Relaxed point defects in Ho3Tl5 (Cmcm)

Each is one defect in a periodic cell, named by the atoms that it adds and removes. Nearby atoms may have rearranged, and its site needn't be the most stable one. Unless it was free, the lattice is the bulk crystal's, which may come from another functional.

One Ho vacancy (Ho17Tl30), relaxed in r2SCAN:
47
Lattice="9.9548 0 0 0 0 10.424 -4.9774 -12.0851 0" pbc="T T T"
Ho 2.043 -4.002 0.01
Ho 7.912 -4.002 0.01
Tl 4.977 -5.619 0.379
Tl 0 -1.531 0.41
Tl 0 -9.609 0.46
Tl 0 -12.042 2.606
Tl -2.447 -9.983 2.606
Tl 2.447 -9.983 2.606
Tl 4.977 -8.147 2.606
Ho 0 -7.163 2.606
Tl 2.766 -5.723 2.606
Tl 7.189 -5.723 2.606
Tl 0 -4 2.606
Ho 4.977 -3.158 2.606
Tl 2.218 -1.705 2.606
Tl 7.737 -1.705 2.606
Tl 0 -9.609 4.752
Tl 4.977 -5.619 4.833
Tl 0 -1.531 4.802
Ho -2.018 -12.082 5.24
Ho 2.018 -12.082 5.24
Ho -2.919 -8.046 5.221
Ho 2.919 -8.046 5.221
Ho 2.043 -4.002 5.202
Ho 7.912 -4.002 5.202
Tl 4.977 -10.504 5.297
Tl 0 -6.443 5.613
Tl 4.977 -2.448 5.609
Tl 0 -12.068 7.818
Tl -2.814 -10.385 7.818
Tl 2.814 -10.385 7.818
Ho 0 -8.958 7.818
Tl 4.977 -8.123 7.818
Tl -2.207 -6.337 7.818
Tl 2.207 -6.337 7.818
Ho 4.977 -4.947 7.818
Tl 0 -3.982 7.818
Tl 2.761 -2.319 7.818
Tl 7.194 -2.319 7.818
Ho 0 -0.817 7.818
Tl 0 -6.443 10.023
Tl 4.977 -2.448 10.027
Tl 4.977 -10.504 10.339
Ho -2.018 -12.082 10.396
Ho 2.018 -12.082 10.396
Ho -2.919 -8.046 10.415
Ho 2.919 -8.046 10.415
